Relaxed structures from a DFT study of CH2NH adsorbed on Ru(10-15)

They can include metastable forms and reference structures, such as a clean host or a free molecule. Learned potentials proposed many of the starting structures, and made any amorphous part.

A slab (CH3NRu80), relaxed in rev-vdW-DF2 with the first 40 atoms held:
85
Lattice="12.5651 0 0 -1.1695 10.7792 0 0 0 22.5" pbc="T T F"
Ru 6.883 0.747 6
Ru 6.591 3.442 6
Ru 6.299 6.136 6
Ru 6.006 8.831 6
Ru 0.308 0.034 6.134
Ru 0.016 2.728 6.134
Ru -0.276 5.423 6.134
Ru -0.569 8.118 6.134
Ru 4.544 1.856 6.804
Ru 4.252 4.551 6.804
Ru 3.96 7.246 6.804
Ru 3.667 9.941 6.804
Ru 10.535 1.143 6.937
Ru 10.242 3.838 6.937
Ru 9.95 6.533 6.937
Ru 9.657 9.227 6.937
Ru 2.498 0.271 7.607
Ru 2.205 2.966 7.607
Ru 1.913 5.661 7.607
Ru 1.621 8.355 7.607
Ru 8.196 2.252 7.741
Ru 7.903 4.947 7.741
Ru 7.611 7.642 7.741
Ru 7.318 10.337 7.741
Ru 0.159 1.381 8.411
Ru -0.134 4.075 8.411
Ru -0.426 6.77 8.411
Ru -0.718 9.465 8.411
Ru 6.149 0.667 8.544
Ru 5.857 3.362 8.544
Ru 5.564 6.057 8.544
Ru 5.272 8.752 8.544
Ru 10.385 2.49 9.214
Ru 10.092 5.185 9.214
Ru 9.8 7.88 9.214
Ru 9.508 10.574 9.214
Ru 3.81 1.777 9.348
Ru 3.518 4.471 9.348
Ru 3.225 7.166 9.348
Ru 2.933 9.861 9.348
Ru 8.351 0.904 10.013
Ru 8.05 3.602 10.012
Ru 7.762 6.295 10.009
Ru 7.473 8.988 10.01
Ru 1.765 0.188 10.112
Ru 1.469 2.886 10.111
Ru 1.181 5.581 10.111
Ru 0.892 8.275 10.112
Ru 5.994 2.001 10.807
Ru 5.702 4.715 10.799
Ru 5.421 7.4 10.792
Ru 5.124 10.102 10.79
Ru 11.972 1.296 10.933
Ru 11.674 3.995 10.932
Ru 11.386 6.69 10.934
Ru 11.092 9.384 10.934
Ru 3.921 0.43 11.64
Ru 3.617 3.132 11.601
Ru 3.345 5.814 11.646
Ru 9.618 2.412 11.743
Ru 9.329 5.103 11.747
Ru 9.047 7.796 11.74
Ru 3.054 8.514 11.66
Ru 8.752 10.491 11.745
Ru 1.582 1.536 12.317
Ru 1.279 4.227 12.321
Ru 0.993 6.926 12.325
Ru 0.7 9.616 12.326
Ru 7.582 0.8 12.468
Ru 7.29 3.514 12.453
Ru 6.961 6.197 12.478
Ru 6.675 8.904 12.468
Ru 11.884 2.652 13.078
Ru 11.593 5.349 13.077
Ru 11.305 8.043 13.079
Ru 11.013 10.74 13.08
Ru 4.743 7.326 13.227
Ru 4.457 10.022 13.224
Ru 5.282 1.894 13.286
Ru 5.005 4.707 13.288
N 4.865 3.305 14.797
H 3.923 3.14 15.169
C 5.855 2.435 15.273
H 6.864 2.846 15.361
H 5.561 1.73 16.057

A slab (CH3NRu80), relaxed in rev-vdW-DF2 with the first 40 atoms held:
85
Lattice="12.5651 0 0 -1.1695 10.7792 0 0 0 22.5" pbc="T T F"
Ru 6.883 0.747 6
Ru 6.591 3.442 6
Ru 6.299 6.136 6
Ru 6.006 8.831 6
Ru 0.308 0.034 6.134
Ru 0.016 2.728 6.134
Ru -0.276 5.423 6.134
Ru -0.569 8.118 6.134
Ru 4.544 1.856 6.804
Ru 4.252 4.551 6.804
Ru 3.96 7.246 6.804
Ru 3.667 9.941 6.804
Ru 10.535 1.143 6.937
Ru 10.242 3.838 6.937
Ru 9.95 6.533 6.937
Ru 9.657 9.227 6.937
Ru 2.498 0.271 7.607
Ru 2.205 2.966 7.607
Ru 1.913 5.661 7.607
Ru 1.621 8.355 7.607
Ru 8.196 2.252 7.741
Ru 7.903 4.947 7.741
Ru 7.611 7.642 7.741
Ru 7.318 10.337 7.741
Ru 0.159 1.381 8.411
Ru -0.134 4.075 8.411
Ru -0.426 6.77 8.411
Ru -0.718 9.465 8.411
Ru 6.149 0.667 8.544
Ru 5.857 3.362 8.544
Ru 5.564 6.057 8.544
Ru 5.272 8.752 8.544
Ru 10.385 2.49 9.214
Ru 10.092 5.185 9.214
Ru 9.8 7.88 9.214
Ru 9.508 10.574 9.214
Ru 3.81 1.777 9.348
Ru 3.518 4.471 9.348
Ru 3.225 7.166 9.348
Ru 2.933 9.861 9.348
Ru 8.347 0.909 10.008
Ru 8.058 3.601 10.011
Ru 7.762 6.292 10.007
Ru 7.473 8.99 10.01
Ru 1.763 0.195 10.114
Ru 1.476 2.888 10.117
Ru 1.183 5.585 10.115
Ru 0.891 8.278 10.12
Ru 6.005 2.017 10.793
Ru 5.71 4.712 10.796
Ru 5.418 7.404 10.795
Ru 5.124 10.099 10.796
Ru 11.97 1.298 10.94
Ru 11.672 3.995 10.941
Ru 11.386 6.68 10.926
Ru 11.095 9.378 10.94
Ru 3.926 0.426 11.65
Ru 3.633 3.124 11.645
Ru 3.342 5.816 11.646
Ru 3.048 8.51 11.648
Ru 9.632 2.404 11.742
Ru 9.336 5.11 11.741
Ru 9.045 7.789 11.723
Ru 8.742 10.489 11.723
Ru 1.597 1.56 12.317
Ru 1.281 4.23 12.323
Ru 0.971 6.932 12.331
Ru 0.734 9.62 12.309
Ru 7.552 0.82 12.471
Ru 7.257 3.515 12.472
Ru 6.965 6.211 12.472
Ru 6.67 8.904 12.472
Ru 11.901 2.663 13.086
Ru 11.593 5.345 13.087
Ru 11.307 8.06 13.12
Ru 10.997 10.739 13.141
Ru 5.32 1.942 13.229
Ru 5.029 4.635 13.231
Ru 4.737 7.33 13.229
Ru 4.446 10.027 13.232
N 10.766 9.282 14.708
H 9.802 9.257 15.057
C -1.024 10.336 15.182
H 0.045 10.148 15.304
H 12.256 0.226 15.922

A slab (CH3NRu80), relaxed in rev-vdW-DF2 with the first 40 atoms held:
85
Lattice="12.5651 0 0 -1.1695 10.7792 0 0 0 22.5" pbc="T T F"
Ru 6.883 0.747 6
Ru 6.591 3.442 6
Ru 6.299 6.136 6
Ru 6.006 8.831 6
Ru 0.308 0.034 6.134
Ru 0.016 2.728 6.134
Ru -0.276 5.423 6.134
Ru -0.569 8.118 6.134
Ru 4.544 1.856 6.804
Ru 4.252 4.551 6.804
Ru 3.96 7.246 6.804
Ru 3.667 9.941 6.804
Ru 10.535 1.143 6.937
Ru 10.242 3.838 6.937
Ru 9.95 6.533 6.937
Ru 9.657 9.227 6.937
Ru 2.498 0.271 7.607
Ru 2.205 2.966 7.607
Ru 1.913 5.661 7.607
Ru 1.621 8.355 7.607
Ru 8.196 2.252 7.741
Ru 7.903 4.947 7.741
Ru 7.611 7.642 7.741
Ru 7.318 10.337 7.741
Ru 0.159 1.381 8.411
Ru -0.134 4.075 8.411
Ru -0.426 6.77 8.411
Ru -0.718 9.465 8.411
Ru 6.149 0.667 8.544
Ru 5.857 3.362 8.544
Ru 5.564 6.057 8.544
Ru 5.272 8.752 8.544
Ru 10.385 2.49 9.214
Ru 10.092 5.185 9.214
Ru 9.8 7.88 9.214
Ru 9.508 10.574 9.214
Ru 3.81 1.777 9.348
Ru 3.518 4.471 9.348
Ru 3.225 7.166 9.348
Ru 2.933 9.861 9.348
Ru 8.346 0.908 10.008
Ru 8.056 3.601 10.01
Ru 7.764 6.294 10.008
Ru 7.473 8.986 10.009
Ru 1.763 0.195 10.114
Ru 1.474 2.883 10.122
Ru 1.181 5.583 10.116
Ru 0.891 8.272 10.114
Ru 6.003 2.016 10.793
Ru 5.71 4.711 10.795
Ru 5.419 7.404 10.796
Ru 5.125 10.1 10.794
Ru 11.972 1.302 10.938
Ru 11.672 3.994 10.937
Ru 11.385 6.684 10.93
Ru 11.1 9.384 10.952
Ru 3.928 0.428 11.648
Ru 3.627 3.122 11.647
Ru 3.341 5.816 11.646
Ru 3.057 8.505 11.641
Ru 9.629 2.407 11.736
Ru 9.336 5.109 11.74
Ru 9.054 7.796 11.723
Ru 8.746 10.499 11.723
Ru 1.58 1.536 12.332
Ru 1.275 4.232 12.326
Ru 0.981 6.936 12.327
Ru 0.756 9.611 12.305
Ru 7.549 0.821 12.469
Ru 7.254 3.514 12.472
Ru 6.965 6.21 12.47
Ru 6.671 8.907 12.47
Ru 11.873 2.664 13.085
Ru 11.586 5.354 13.085
Ru 11.332 8.067 13.138
Ru 11.022 10.733 13.147
Ru 5.319 1.942 13.229
Ru 5.026 4.635 13.229
Ru 4.742 7.33 13.231
Ru 4.447 10.026 13.229
N 11.159 9.345 14.79
H 9.084 9.809 14.804
C 10.086 10.208 14.99
H -0.594 9.522 15.386
H 11.338 0.17 15.793

A slab (CH3NRu80), relaxed in rev-vdW-DF2 with the first 40 atoms held:
85
Lattice="12.5651 0 0 -1.1695 10.7792 0 0 0 22.5" pbc="T T F"
Ru 6.883 0.747 6
Ru 6.591 3.442 6
Ru 6.299 6.136 6
Ru 6.006 8.831 6
Ru 0.308 0.034 6.134
Ru 0.016 2.728 6.134
Ru -0.276 5.423 6.134
Ru -0.569 8.118 6.134
Ru 4.544 1.856 6.804
Ru 4.252 4.551 6.804
Ru 3.96 7.246 6.804
Ru 3.667 9.941 6.804
Ru 10.535 1.143 6.937
Ru 10.242 3.838 6.937
Ru 9.95 6.533 6.937
Ru 9.657 9.227 6.937
Ru 2.498 0.271 7.607
Ru 2.205 2.966 7.607
Ru 1.913 5.661 7.607
Ru 1.621 8.355 7.607
Ru 8.196 2.252 7.741
Ru 7.903 4.947 7.741
Ru 7.611 7.642 7.741
Ru 7.318 10.337 7.741
Ru 0.159 1.381 8.411
Ru -0.134 4.075 8.411
Ru -0.426 6.77 8.411
Ru -0.718 9.465 8.411
Ru 6.149 0.667 8.544
Ru 5.857 3.362 8.544
Ru 5.564 6.057 8.544
Ru 5.272 8.752 8.544
Ru 10.385 2.49 9.214
Ru 10.092 5.185 9.214
Ru 9.8 7.88 9.214
Ru 9.508 10.574 9.214
Ru 3.81 1.777 9.348
Ru 3.518 4.471 9.348
Ru 3.225 7.166 9.348
Ru 2.933 9.861 9.348
Ru 8.353 0.908 10.021
Ru 8.065 3.598 10.019
Ru 7.762 6.296 10.009
Ru 7.481 8.994 10.023
Ru 1.762 0.188 10.112
Ru 1.472 2.884 10.112
Ru 1.179 5.58 10.112
Ru 0.889 8.275 10.114
Ru 5.996 2.018 10.794
Ru 5.705 4.708 10.797
Ru 5.41 7.404 10.8
Ru 5.121 10.099 10.794
Ru 11.974 1.309 10.925
Ru 11.674 3.991 10.945
Ru 11.379 6.692 10.936
Ru 11.098 9.381 10.943
Ru 3.914 0.424 11.645
Ru 3.624 3.127 11.644
Ru 3.345 5.82 11.631
Ru 3.05 8.5 11.635
Ru 9.333 5.112 11.739
Ru 9.041 7.782 11.747
Ru 9.614 2.408 11.833
Ru 8.716 10.486 11.826
Ru 1.589 1.53 12.333
Ru 1.297 4.232 12.328
Ru 0.985 6.921 12.325
Ru 0.725 9.608 12.332
Ru 7.493 0.815 12.468
Ru 7.229 3.531 12.473
Ru 6.959 6.211 12.472
Ru 6.644 8.884 12.475
Ru 11.939 2.672 13.099
Ru 11.615 5.368 13.09
Ru 11.326 8.028 13.088
Ru 11.032 10.754 13.073
Ru 5.289 1.945 13.227
Ru 5.014 4.636 13.232
Ru 4.723 7.325 13.235
Ru 4.415 10.016 13.229
N 10.293 0.311 13.808
C 9.97 1.723 13.869
H 9.081 1.934 14.494
H 10.763 2.327 14.524
H 8.729 10.518 14.563
